Relaxed structures from a DFT study of a free-standing 2.96 nm thick (100) film of TiN (Fm-3m); 14 atomic layers

They can include metastable forms, forms that only their symmetry keeps from distorting, and reference structures, such as a clean host or a free molecule. Many lattices were held, and may come from another functional.

A film (14 N and 14 Ti atoms), relaxed in PBEsol:
28
Lattice="2.9943 0 0 0 2.9943 0 0 0 42.5" pbc="T T F"
N 0 0 7.538
Ti 1.497 1.497 7.709
Ti 0 0 9.709
N 1.497 1.497 9.68
N 0 0 11.806
Ti 1.497 1.497 11.776
Ti 0 0 13.91
N 1.497 1.497 13.88
N 0 0 15.999
Ti 1.497 1.497 15.986
Ti 0 0 18.091
N 1.497 1.497 18.099
N 0 0 20.19
Ti 1.497 1.497 20.21
Ti 0 0 22.29
N 1.497 1.497 22.31
N 0 0 24.401
Ti 1.497 1.497 24.409
Ti 0 0 26.514
N 1.497 1.497 26.501
N 0 0 28.62
Ti 1.497 1.497 28.59
Ti 0 0 30.724
N 1.497 1.497 30.694
N 0 0 32.82
Ti 1.497 1.497 32.791
Ti 0 0 34.791
N 1.497 1.497 34.962

A film (14 N and 14 Ti atoms), relaxed in r2SCAN:
28
Lattice="2.9943 0 0 0 2.9943 0 0 0 42.5" pbc="T T F"
N 0 0 7.423
Ti 1.497 1.497 7.593
Ti 0 0 9.614
N 1.497 1.497 9.586
N 0 0 11.734
Ti 1.497 1.497 11.7
N 1.497 1.497 13.825
Ti 0 0 13.861
N 0 0 15.963
Ti 1.497 1.497 15.952
Ti 0 0 18.067
N 1.497 1.497 18.078
N 0 0 20.184
Ti 1.497 1.497 20.202
Ti 0 0 22.298
N 1.497 1.497 22.316
N 0 0 24.422
Ti 1.497 1.497 24.433
Ti 0 0 26.548
N 1.497 1.497 26.537
Ti 1.497 1.497 28.639
N 0 0 28.675
Ti 0 0 30.8
N 1.497 1.497 30.766
N 0 0 32.914
Ti 1.497 1.497 32.886
Ti 0 0 34.907
N 1.497 1.497 35.077
